Relaxed surfaces of Ti2GeSi3 (C2221)

Miller indices refer to the conventional cell with roughly a = 4.9 Å, b = 8.4 Å, c = 8.6 Å. A slab's termination, or an adsorbate's site, needn't be the most stable one. Unless it was free, the lattice is the bulk crystal's, which may come from another functional.

A (131) slab with OH added as an adsorbate (8 Ge, 1 H, 1 O, 24 Si and 16 Ti atoms), relaxed in RPBE with the first 24 atoms held:
50
Lattice="8.479 0 0 4.2235 9.0157 0 0 0 22.3957" pbc="T T F"
Ge 6.641 2.492 6.003
Ge 10.231 7.016 5.98
Si 3.825 2.51 6.205
Ti 9.501 2.583 6.231
Si 4.596 7.042 6.159
Ti 7.381 7.097 6.209
Si 1.646 0.094 6.688
Si 4.645 0.132 6.764
Ti 7.434 0.142 6.804
Si 2.532 4.611 6.786
Ti 5.281 4.633 6.773
Si 8.009 4.626 6.809
Si 8.844 6.439 8.447
Ge 2.484 1.928 8.461
Ti 5.297 1.921 8.484
Si 8.114 1.917 8.499
Ti 3.182 6.435 8.463
Ge 5.995 6.429 8.486
Si 6.754 3.984 9.05
Si 4.572 8.56 9.037
Si 3.907 4.035 9.101
Ti 9.528 4.016 9.052
Ti 7.43 8.519 9.068
Si 10.204 8.49 9.054
Ge 6.717 1.268 10.835
Ti 1.03 1.228 10.915
Si 3.857 1.205 10.927
Ti 7.409 5.747 10.882
Ge 10.234 5.731 10.881
Si 4.627 5.776 10.866
Si 2.548 3.262 11.411
Ti 5.296 3.356 11.414
Si 8.84 7.86 11.413
Ti 11.683 7.866 11.361
Si 8.108 3.359 11.526
Si 5.971 7.814 11.497
Ti 5.316 0.579 13.146
Ti 3.173 5.068 13.13
Si 8.989 5.146 13.181
Si 8.052 0.56 13.258
Ge 5.957 5.077 13.3
Ge 2.553 0.58 13.358
Si 6.772 2.636 13.715
Si 3.972 2.723 13.745
Ti 9.579 2.676 13.654
Si 4.466 7.266 13.691
Si 10.37 7.257 13.692
Ti 7.49 7.129 13.945
O 7.455 7.058 15.758
H 7.103 6.744 16.6

A (130) slab with H added as an adsorbate (6 Ge, 1 H, 18 Si and 12 Ti atoms), relaxed in RPBE with the first 18 atoms held:
37
Lattice="8.479 0 0 0 8.6798 0 0 0 20.8216" pbc="T T F"
Ge 2.304 2.06 6.038
Ti 5.189 2.21 6.243
Ti 0.949 4.258 6.231
Si 6.584 4.345 6.203
Si 7.978 2.147 6.253
Si 3.799 4.354 6.305
Ge 1.723 6.636 6.9
Si 5.907 8.602 7.232
Si 0.358 0.062 7.294
Si 4.649 6.463 7.25
Ti 7.428 6.482 7.347
Ti 3.196 0.05 7.411
Si 2.464 4.321 8.542
Ti 1.035 2.184 8.604
Si 3.773 2.203 8.642
Ge 6.705 2.181 8.563
Ti 5.264 4.325 8.614
Si 8.083 4.383 8.626
Si 4.606 0.047 9.666
Si 0.435 6.538 9.679
Ti 3.189 6.504 9.738
Si 1.779 8.64 9.706
Ti 7.41 0.004 9.828
Ge 5.992 6.517 9.756
Ti 1.037 4.383 10.906
Ti 5.293 2.146 10.975
Si 3.868 4.372 11.018
Si 8.081 2.166 11.06
Si 6.816 4.285 11.111
Ge 2.501 2.305 11.462
Si 0.609 8.658 11.867
Si 4.678 6.438 12.099
Ti 7.491 6.596 12.088
Ti 3.248 8.587 12.055
Si 5.908 8.594 12.103
Ge 1.938 6.349 12.319
H 6.948 8.088 13.28

A (130) slab with H added as an adsorbate (6 Ge, 1 H, 18 Si and 12 Ti atoms), relaxed in RPBE with the first 18 atoms held:
37
Lattice="8.479 0 0 0 8.6798 0 0 0 20.8216" pbc="T T F"
Ge 2.304 2.06 6.038
Ti 5.189 2.21 6.243
Ti 0.949 4.258 6.231
Si 6.584 4.345 6.203
Si 7.978 2.147 6.253
Si 3.799 4.354 6.305
Ge 1.723 6.636 6.9
Si 5.907 8.602 7.232
Si 0.358 0.062 7.294
Si 4.649 6.463 7.25
Ti 7.428 6.482 7.347
Ti 3.196 0.05 7.411
Si 2.464 4.321 8.542
Ti 1.035 2.184 8.604
Si 3.773 2.203 8.642
Ge 6.705 2.181 8.563
Ti 5.264 4.325 8.614
Si 8.083 4.383 8.626
Si 4.601 0.025 9.678
Si 0.457 6.541 9.654
Ge 6.003 6.517 9.717
Ti 7.418 8.658 9.724
Si 1.745 8.639 9.772
Ti 3.194 6.491 9.867
Ti 1.039 4.393 10.909
Ti 5.281 2.107 10.979
Si 8.055 2.153 11.034
Si 3.947 4.353 11.018
Si 6.736 4.277 11.154
Ge 2.513 2.33 11.496
Si 0.38 0.062 12.024
Ti 7.553 6.54 12.038
Ti 3.272 8.622 12.066
Si 6.069 8.605 12.148
Si 4.813 6.427 12.218
Ge 1.754 6.504 12.259
H 4.522 6.078 13.673

A (130) slab with OH added as an adsorbate (6 Ge, 1 H, 1 O, 18 Si and 12 Ti atoms), relaxed in RPBE with the first 18 atoms held:
38
Lattice="8.479 0 0 0 8.6798 0 0 0 20.8216" pbc="T T F"
Ge 2.304 2.06 6.038
Ti 5.189 2.21 6.243
Ti 0.949 4.258 6.231
Si 6.584 4.345 6.203
Si 7.978 2.147 6.253
Si 3.799 4.354 6.305
Ge 1.723 6.636 6.9
Si 5.907 8.602 7.232
Si 0.358 0.062 7.294
Si 4.649 6.463 7.25
Ti 7.428 6.482 7.347
Ti 3.196 0.05 7.411
Si 2.464 4.321 8.542
Ti 1.035 2.184 8.604
Si 3.773 2.203 8.642
Ge 6.705 2.181 8.563
Ti 5.264 4.325 8.614
Si 8.083 4.383 8.626
Si 4.619 0.052 9.698
Si 0.459 6.535 9.715
Ti 3.19 6.532 9.654
Ti 7.436 8.664 9.679
Ge 5.993 6.525 9.759
Si 1.77 8.667 9.771
Ti 1.021 4.351 10.904
Ti 5.258 2.154 10.967
Si 6.793 4.282 11.007
Si 3.817 4.393 11.023
Si 8 2.092 11.125
Ge 2.484 2.26 11.381
Si 4.674 6.452 12.01
Si 0.463 8.648 11.96
Si 6.113 0.046 12.071
Ti 3.267 8.587 12.067
Ge 2.014 6.31 12.26
Ti 7.437 6.515 12.331
O 7.497 6.172 14.12
H 7.332 6.499 15.013

A (130) slab with OH added as an adsorbate (6 Ge, 1 H, 1 O, 18 Si and 12 Ti atoms), relaxed in RPBE with the first 18 atoms held:
38
Lattice="8.479 0 0 0 8.6798 0 0 0 20.8216" pbc="T T F"
Ge 2.304 2.06 6.038
Ti 5.189 2.21 6.243
Ti 0.949 4.258 6.231
Si 6.584 4.345 6.203
Si 7.978 2.147 6.253
Si 3.799 4.354 6.305
Ge 1.723 6.636 6.9
Si 5.907 8.602 7.232
Si 0.358 0.062 7.294
Si 4.649 6.463 7.25
Ti 7.428 6.482 7.347
Ti 3.196 0.05 7.411
Si 2.464 4.321 8.542
Ti 1.035 2.184 8.604
Si 3.773 2.203 8.642
Ge 6.705 2.181 8.563
Ti 5.264 4.325 8.614
Si 8.083 4.383 8.626
Ti 3.166 6.541 9.637
Si 4.618 0.04 9.701
Si 0.447 6.55 9.672
Ti 7.438 8.664 9.685
Si 1.754 0.007 9.797
Ge 5.953 6.512 9.854
Ti 1.044 4.397 10.891
Ti 5.286 2.156 10.956
Si 6.839 4.259 10.985
Si 8.068 2.108 11.071
Si 3.946 4.479 11.111
Ge 2.55 2.335 11.442
Si 0.417 0.009 12.028
Si 6.107 0.012 12.061
Ti 7.502 6.535 12.146
Ti 3.29 8.621 12.069
Ge 1.948 6.412 12.229
Si 4.717 6.485 12.332
O 5.964 6.009 13.599
H 5.905 5.047 13.754

A (130) slab (8 Ge, 24 Si and 16 Ti atoms), relaxed in RPBE:
48
Lattice="8.479 0 0 0 8.6798 0 0 0 23.26" pbc="T T F"
Ge 2.355 2.053 7.276
Ti 5.242 2.21 7.476
Si 7.988 2.151 7.491
Ti 0.976 4.241 7.468
Si 3.842 4.338 7.508
Si 6.617 4.35 7.451
Ge 1.709 6.612 8.223
Si 4.682 6.457 8.489
Si 5.911 8.605 8.538
Si 0.349 0.051 8.573
Ti 7.427 6.481 8.612
Ti 3.203 0.025 8.668
Ti 1.047 2.187 9.805
Si 3.809 2.218 9.793
Ge 6.702 2.174 9.825
Si 2.474 4.344 9.757
Ti 5.273 4.333 9.844
Si 8.1 4.362 9.842
Si 0.399 6.505 10.908
Ti 3.196 6.528 10.935
Ti 7.434 0.003 11.022
Si 4.603 0.072 10.954
Ge 5.995 6.529 11.016
Si 1.718 8.645 10.988
Ge 2.484 2.189 12.244
Ti 1.045 4.343 12.238
Ti 5.283 2.188 12.325
Si 6.761 4.305 12.272
Si 3.876 4.412 12.306
Si 8.08 2.165 12.352
Si 0.379 0.022 13.418
Ge 1.777 6.514 13.435
Ti 3.206 8.672 13.416
Si 6.005 0.004 13.503
Ti 7.432 6.527 13.455
Si 4.67 6.558 13.467
Ti 1.052 2.142 14.648
Ti 5.276 4.365 14.592
Si 2.568 4.265 14.722
Si 8.13 4.391 14.687
Si 3.797 2.117 14.771
Ge 6.77 2.272 15.037
Si 1.862 0.01 15.809
Si 0.491 6.491 15.769
Ti 3.237 6.55 15.784
Ti 7.503 8.581 15.792
Si 4.637 8.678 15.752
Ge 6.124 6.393 15.984

A (130) slab with H added as an adsorbate (8 Ge, 1 H, 24 Si and 16 Ti atoms), relaxed in RPBE with the first 24 atoms held:
49
Lattice="8.479 0 0 0 8.6798 0 0 0 23.26" pbc="T T F"
Ge 2.355 2.053 6.026
Ti 5.242 2.21 6.226
Si 7.988 2.151 6.241
Ti 0.976 4.241 6.218
Si 6.617 4.35 6.201
Si 3.842 4.338 6.258
Ge 1.709 6.612 6.973
Si 4.682 6.457 7.239
Si 0.349 0.051 7.323
Si 5.911 8.605 7.288
Ti 3.203 0.025 7.418
Ti 7.427 6.481 7.362
Si 3.809 2.218 8.543
Si 2.474 4.344 8.507
Ti 1.047 2.187 8.555
Ge 6.702 2.174 8.575
Ti 5.273 4.333 8.594
Si 8.1 4.362 8.592
Si 4.603 0.072 9.704
Si 0.399 6.505 9.658
Ti 3.196 6.528 9.685
Si 1.718 8.645 9.738
Ti 7.434 0.003 9.772
Ge 5.995 6.529 9.766
Ge 2.494 2.175 10.992
Ti 1.044 4.342 10.985
Si 6.752 4.313 11.009
Ti 5.283 2.198 11.064
Si 8.085 2.176 11.087
Si 3.859 4.409 11.06
Si 0.354 0.031 12.126
Ge 1.759 6.504 12.186
Ti 7.422 6.519 12.202
Si 4.657 6.551 12.214
Si 6.01 8.674 12.18
Ti 3.166 8.676 12.27
Ti 5.271 4.351 13.337
Ti 1.061 2.15 13.401
Si 8.11 4.367 13.416
Si 3.805 2.142 13.519
Si 2.588 4.283 13.463
Ge 6.761 2.265 13.772
Si 4.814 8.617 14.359
Si 0.427 6.445 14.535
Ti 3.204 6.596 14.54
Si 1.648 8.607 14.537
Ti 7.463 8.568 14.495
Ge 6.143 6.33 14.763
H 2.695 8.106 15.714

A (130) slab with H added as an adsorbate (8 Ge, 1 H, 24 Si and 16 Ti atoms), relaxed in RPBE with the first 24 atoms held:
49
Lattice="8.479 0 0 0 8.6798 0 0 0 23.26" pbc="T T F"
Ge 2.355 2.053 6.026
Ti 5.242 2.21 6.226
Si 7.988 2.151 6.241
Ti 0.976 4.241 6.218
Si 6.617 4.35 6.201
Si 3.842 4.338 6.258
Ge 1.709 6.612 6.973
Si 4.682 6.457 7.239
Si 0.349 0.051 7.323
Si 5.911 8.605 7.288
Ti 3.203 0.025 7.418
Ti 7.427 6.481 7.362
Si 3.809 2.218 8.543
Si 2.474 4.344 8.507
Ti 1.047 2.187 8.555
Ge 6.702 2.174 8.575
Ti 5.273 4.333 8.594
Si 8.1 4.362 8.592
Si 4.603 0.072 9.704
Si 0.399 6.505 9.658
Ti 3.196 6.528 9.685
Si 1.718 8.645 9.738
Ti 7.434 0.003 9.772
Ge 5.995 6.529 9.766
Ge 2.485 2.179 10.987
Ti 1.051 4.335 10.971
Si 6.765 4.322 11.02
Si 3.876 4.41 11.037
Ti 5.277 2.197 11.078
Si 8.077 2.165 11.094
Si 0.363 0.016 12.141
Ge 1.796 6.498 12.127
Si 4.666 6.557 12.194
Ti 3.17 8.663 12.192
Ti 7.426 6.513 12.306
Si 5.97 8.675 12.255
Ti 5.27 4.36 13.331
Ti 1.048 2.12 13.392
Si 8.185 4.353 13.392
Si 3.778 2.146 13.485
Si 2.509 4.277 13.518
Ge 6.759 2.295 13.805
Si 4.575 0.049 14.527
Ti 3.253 6.545 14.493
Ti 7.483 8.618 14.512
Si 0.554 6.442 14.602
Si 1.788 8.629 14.601
Ge 5.952 6.483 14.679
H 0.113 6.11 16.027
